Relaxed structures from a DFT study of the ligand transfer F* + Zn(CH3)2 → CH3* + ZnF(CH3), which hands CH3 to a top Hf atom (originally bonded to 5 F and 1 O) on amorphous HfO2 with 6.7 F per nm²

They can include metastable forms and reference structures, such as a clean host or a free molecule. Learned potentials proposed many of the starting structures, and made any amorphous part.

A slab (C2F8H12Hf28O55Zn), relaxed in r2SCAN+rVV10 with the first 49 atoms held:
106
Lattice="11.0452 0 0 -0.3012 10.8186 0 0 0 30" pbc="T T F"
H 3.936 6.808 6
O 4.147 7.473 6.655
H 0.503 1.544 7.021
H 2.618 3.776 7.005
O 1.034 0.885 7.479
O 1.971 3.436 7.627
H 6.892 8.544 7.691
O 1.544 9.102 7.87
O 9.528 8.735 8.066
Hf 3.057 7.979 8.209
H 4.377 10.627 8.22
O 2.018 6.307 8.3
O 4.565 9.685 8.312
O 6.901 8.257 8.61
Hf -0.088 9.996 8.559
O 10.165 4.413 8.75
Hf 2.333 1.742 8.914
O 4.261 1.958 8.916
Hf 1.026 4.792 8.981
H 6.879 6.044 8.958
O 9.872 0.572 9.287
O 6.962 5.309 9.578
O 7.571 2.533 9.751
Hf 8.725 8.243 9.782
O 1.72 0.124 9.932
Hf 5.617 9.168 10.042
O 1.548 3.061 10.13
Hf 8.717 4.309 10.109
O 3.958 7.954 10.117
Hf 5.618 2.347 10.356
O 9.403 6.454 10.389
O 10.53 9.066 10.431
O 5.564 0.263 10.567
Hf 8.797 1.012 10.78
O 7.66 9.826 10.836
O 0.983 5.385 10.872
O 5.046 4.194 10.951
O 6.887 7.56 10.973
O 9.74 2.813 11.216
Hf 6.206 5.764 11.69
O 1.466 8.172 11.661
Hf 0.733 10.249 11.7
Hf -0.152 6.857 11.828
Hf 0.517 3.438 11.92
O 7.726 4.499 11.956
O 4.279 2.079 12.061
O 6.846 1.814 12.203
Hf 3.387 7.977 12.179
O 5.192 9.052 12.168
O 9.968 0.18 12.252
O 0.993 1.505 12.342
O 4.191 6.149 12.364
O 10.291 5.049 12.612
O 2.799 10.205 12.584
Hf 5.131 0.299 12.659
Hf 7.384 8.715 12.733
Hf 4.029 3.961 12.804
O 9.414 8.122 12.796
O 2.045 4.125 13.175
O 6.858 6.844 13.391
O 6.67 10.444 13.527
Hf 7.39 3.172 13.612
O 5.774 4.361 13.655
O 0.443 9.907 13.716
O 0.398 6.868 13.927
Hf 10.757 1.084 13.979
O -0.045 3.163 14.232
O 2.968 8.113 14.23
O 8.809 1.781 14.275
O 3.78 2.787 14.548
O 4.452 0.17 14.598
Hf 10.285 5.136 14.595
O 8.291 4.755 14.745
Hf 10.151 8.615 14.744
Hf 2.23 10.127 14.763
O 7.917 8.689 14.881
O 1.546 1.216 15.015
Hf 1.898 3.344 15.114
Hf 7.899 0.169 15.176
Hf 7.51 6.635 15.245
O 6.467 1.819 15.261
O 9.601 10.525 15.323
O 3.3 5.265 15.365
Hf 1.891 6.878 15.398
O 9.496 6.831 15.618
F 5.498 7.229 15.731
O 0.836 5.047 15.837
O 0.953 8.641 15.858
Hf 4.555 1.671 15.976
F 3.264 0.032 16.639
F 5.211 3.718 16.597
Hf 4.624 5.642 16.755
F 2.818 2.746 16.877
F 6.783 5.686 16.943
H 8.839 3.606 17.012
F 3.158 7.157 17.049
F 6.946 10.591 16.987
H 9.512 1.968 17.134
Zn 7.001 2.022 17.645
C 8.816 2.68 17.59
H 5.007 0.345 18.281
C 5.247 1.408 18.37
H 4.318 1.99 18.422
H 9.191 2.893 18.593
F 4.245 5.33 18.588
H 5.629 1.513 19.394

A slab (C2F8H12Hf28O55Zn), relaxed in r2SCAN+rVV10 with the first 49 atoms held:
106
Lattice="11.0452 0 0 -0.3012 10.8186 0 0 0 30" pbc="T T F"
H 3.936 6.808 6
O 4.147 7.473 6.655
H 0.503 1.544 7.021
H 2.618 3.776 7.005
O 1.034 0.885 7.479
O 1.971 3.436 7.627
H 6.892 8.544 7.691
O 1.544 9.102 7.87
O 9.528 8.735 8.066
Hf 3.057 7.979 8.209
H 4.377 10.627 8.22
O 2.018 6.307 8.3
O 4.565 9.685 8.312
O 6.901 8.257 8.61
Hf -0.088 9.996 8.559
O 10.165 4.413 8.75
Hf 2.333 1.742 8.914
O 4.261 1.958 8.916
Hf 1.026 4.792 8.981
H 6.879 6.044 8.958
O 9.872 0.572 9.287
O 6.962 5.309 9.578
O 7.571 2.533 9.751
Hf 8.725 8.243 9.782
O 1.72 0.124 9.932
Hf 5.617 9.168 10.042
O 1.548 3.061 10.13
Hf 8.717 4.309 10.109
O 3.958 7.954 10.117
Hf 5.618 2.347 10.356
O 9.403 6.454 10.389
O 10.53 9.066 10.431
O 5.564 0.263 10.567
Hf 8.797 1.012 10.78
O 7.66 9.826 10.836
O 0.983 5.385 10.872
O 5.046 4.194 10.951
O 6.887 7.56 10.973
O 9.74 2.813 11.216
Hf 6.206 5.764 11.69
O 1.466 8.172 11.661
Hf 0.733 10.249 11.7
Hf -0.152 6.857 11.828
Hf 0.517 3.438 11.92
O 7.726 4.499 11.956
O 4.279 2.079 12.061
O 6.846 1.814 12.203
Hf 3.387 7.977 12.179
O 5.192 9.052 12.168
O 9.947 0.184 12.265
O 0.976 1.494 12.352
O 4.18 6.146 12.358
O 10.295 5.044 12.611
O 2.769 10.194 12.586
Hf 5.164 0.322 12.651
Hf 7.391 8.705 12.748
Hf 4.037 3.961 12.813
O 9.407 8.117 12.825
O 2.054 4.095 13.187
O 6.858 6.84 13.387
O 6.704 10.456 13.532
Hf 7.387 3.184 13.601
O 5.774 4.402 13.656
O 0.41 9.893 13.732
O 0.404 6.848 13.942
Hf 10.732 1.061 13.997
O -0.036 3.144 14.231
O 2.973 8.088 14.235
O 8.798 1.782 14.313
O 3.8 2.727 14.542
O 4.446 0.122 14.551
Hf 10.298 5.115 14.594
O 8.309 4.744 14.726
Hf 10.124 8.609 14.778
Hf 2.226 10.112 14.754
O 7.868 8.654 14.927
O 1.536 1.176 15.026
O 6.413 1.92 14.984
Hf 1.922 3.287 15.122
Hf 7.789 0.254 15.193
Hf 7.495 6.597 15.242
O 9.508 10.516 15.35
O 3.315 5.163 15.382
Hf 1.914 6.868 15.417
O 9.493 6.806 15.634
O 0.863 5.024 15.85
F 5.49 7.114 15.761
Hf 4.64 1.606 15.921
O 0.959 8.621 15.866
F 3.355 0.027 16.642
H 9.245 3.202 16.635
F 6.414 0.181 16.722
F 5.224 3.509 16.793
Hf 4.642 5.49 16.774
F 2.868 2.645 16.869
F 6.787 5.545 16.908
F 3.216 7.081 17.031
H 10.699 2.333 17.166
C 9.96 3.091 17.458
Zn 10.82 4.748 18.015
H 0.359 7.216 18.199
H 9.403 2.681 18.306
F 4.19 5.268 18.599
C 0.495 6.332 18.832
H 1.566 6.221 19.022
H 0.014 6.548 19.789

A slab (C2F8H12Hf28O55Zn), relaxed in r2SCAN+rVV10 with the first 49 atoms held:
106
Lattice="11.0452 0 0 -0.3012 10.8186 0 0 0 30" pbc="T T F"
H 3.936 6.808 6
O 4.147 7.473 6.655
H 0.503 1.544 7.021
H 2.618 3.776 7.005
O 1.034 0.885 7.479
O 1.971 3.436 7.627
H 6.892 8.544 7.691
O 1.544 9.102 7.87
O 9.528 8.735 8.066
Hf 3.057 7.979 8.209
H 4.377 10.627 8.22
O 2.018 6.307 8.3
O 4.565 9.685 8.312
O 6.901 8.257 8.61
Hf -0.088 9.996 8.559
O 10.165 4.413 8.75
Hf 2.333 1.742 8.914
O 4.261 1.958 8.916
Hf 1.026 4.792 8.981
H 6.879 6.044 8.958
O 9.872 0.572 9.287
O 6.962 5.309 9.578
O 7.571 2.533 9.751
Hf 8.725 8.243 9.782
O 1.72 0.124 9.932
Hf 5.617 9.168 10.042
O 1.548 3.061 10.13
Hf 8.717 4.309 10.109
O 3.958 7.954 10.117
Hf 5.618 2.347 10.356
O 9.403 6.454 10.389
O 10.53 9.066 10.431
O 5.564 0.263 10.567
Hf 8.797 1.012 10.78
O 7.66 9.826 10.836
O 0.983 5.385 10.872
O 5.046 4.194 10.951
O 6.887 7.56 10.973
O 9.74 2.813 11.216
Hf 6.206 5.764 11.69
O 1.466 8.172 11.661
Hf 0.733 10.249 11.7
Hf -0.152 6.857 11.828
Hf 0.517 3.438 11.92
O 7.726 4.499 11.956
O 4.279 2.079 12.061
O 6.846 1.814 12.203
Hf 3.387 7.977 12.179
O 5.192 9.052 12.168
O 9.945 0.187 12.268
O 0.974 1.496 12.354
O 4.18 6.145 12.36
O 10.298 5.041 12.613
O 2.767 10.194 12.584
Hf 5.164 0.325 12.652
Hf 7.389 8.704 12.746
Hf 4.037 3.961 12.815
O 9.403 8.119 12.824
O 2.05 4.094 13.191
O 6.859 6.836 13.391
O 6.704 10.458 13.521
Hf 7.393 3.182 13.606
O 5.778 4.398 13.653
O 0.409 9.889 13.73
O 0.401 6.854 13.934
Hf 10.733 1.06 14
O 2.977 8.085 14.229
O 8.798 1.778 14.341
O -0.043 3.14 14.254
O 3.798 2.728 14.538
O 4.44 0.118 14.554
Hf 10.3 5.128 14.599
Hf 2.223 10.104 14.743
O 8.312 4.735 14.752
Hf 10.123 8.61 14.778
O 7.856 8.664 14.926
O 1.537 1.171 15.027
O 6.406 1.913 14.973
Hf 1.919 3.296 15.132
Hf 7.787 0.231 15.191
Hf 7.487 6.598 15.248
O 9.51 10.511 15.35
O 3.322 5.161 15.378
Hf 1.915 6.845 15.398
O 9.482 6.818 15.622
O 0.855 5.021 15.839
F 5.475 7.121 15.772
Hf 4.642 1.614 15.911
O 0.967 8.608 15.865
F 3.353 0.015 16.648
F 6.416 0.176 16.717
F 5.226 3.517 16.782
Hf 4.635 5.496 16.791
F 2.88 2.63 16.867
F 6.775 5.554 16.914
F 3.164 7.05 17.047
H 0.424 0.047 17.54
H 4.411 9.152 18.429
C 0.685 0.044 18.602
F 4.197 5.26 18.615
H 0.733 1.084 18.938
Zn 2.082 9.997 18.873
H 10.621 10.374 19.152
C 3.758 9.157 19.306
H 3.619 8.122 19.629
H 4.277 9.688 20.109

A slab (CF7H9Hf28O55), relaxed in r2SCAN+rVV10 with the first 49 atoms held:
100
Lattice="11.0452 0 0 -0.3012 10.8186 0 0 0 30" pbc="T T F"
H 3.936 6.808 6
O 4.147 7.473 6.655
H 0.503 1.544 7.021
H 2.618 3.776 7.005
O 1.034 0.885 7.479
O 1.971 3.436 7.627
H 6.892 8.544 7.691
O 1.544 9.102 7.87
O 9.528 8.735 8.066
Hf 3.057 7.979 8.209
H 4.377 10.627 8.22
O 2.018 6.307 8.3
O 4.565 9.685 8.312
O 6.901 8.257 8.61
Hf -0.088 9.996 8.559
O 10.165 4.413 8.75
Hf 2.333 1.742 8.914
O 4.261 1.958 8.916
Hf 1.026 4.792 8.981
H 6.879 6.044 8.958
O 9.872 0.572 9.287
O 6.962 5.309 9.578
O 7.571 2.533 9.751
Hf 8.725 8.243 9.782
O 1.72 0.124 9.932
Hf 5.617 9.168 10.042
O 1.548 3.061 10.13
Hf 8.717 4.309 10.109
O 3.958 7.954 10.117
Hf 5.618 2.347 10.356
O 9.403 6.454 10.389
O 10.53 9.066 10.431
O 5.564 0.263 10.567
Hf 8.797 1.012 10.78
O 7.66 9.826 10.836
O 0.983 5.385 10.872
O 5.046 4.194 10.951
O 6.887 7.56 10.973
O 9.74 2.813 11.216
Hf 6.206 5.764 11.69
O 1.466 8.172 11.661
Hf 0.733 10.249 11.7
Hf -0.152 6.857 11.828
Hf 0.517 3.438 11.92
O 7.726 4.499 11.956
O 4.279 2.079 12.061
O 6.846 1.814 12.203
Hf 3.387 7.977 12.179
O 5.192 9.052 12.168
O 9.942 0.186 12.271
O 0.973 1.495 12.354
O 4.181 6.144 12.36
O 10.299 5.04 12.61
O 2.768 10.194 12.584
Hf 5.16 0.322 12.651
Hf 7.389 8.706 12.745
Hf 4.037 3.961 12.815
O 9.404 8.116 12.821
O 2.051 4.092 13.188
O 6.85 6.841 13.394
O 6.703 10.459 13.516
Hf 7.39 3.179 13.609
O 5.776 4.397 13.659
O 0.41 9.893 13.732
O 0.402 6.853 13.933
Hf 10.735 1.062 14.001
O 2.975 8.084 14.23
O 8.799 1.779 14.342
O -0.042 3.143 14.255
O 3.798 2.724 14.541
O 4.446 0.108 14.553
Hf 10.302 5.13 14.596
O 8.317 4.738 14.743
Hf 10.126 8.613 14.774
Hf 2.224 10.103 14.758
O 7.865 8.671 14.92
O 1.536 1.173 15.03
O 6.404 1.906 14.978
Hf 1.919 3.302 15.13
Hf 7.788 0.229 15.186
Hf 7.494 6.603 15.246
O 3.307 5.154 15.374
Hf 1.916 6.847 15.404
O 9.516 10.516 15.362
O 9.485 6.821 15.625
O 0.848 5.022 15.849
F 5.531 7.174 15.845
Hf 4.632 1.601 15.911
O 0.958 8.607 15.864
F 3.356 0.013 16.644
F 6.443 0.17 16.732
Hf 4.668 5.477 16.746
F 5.22 3.494 16.81
F 2.868 2.631 16.869
F 6.801 5.508 16.891
F 3.204 7.073 17.013
H 3.061 4.953 18.939
C 4.104 5.276 18.854
H 4.727 4.534 19.362
H 4.187 6.23 19.384
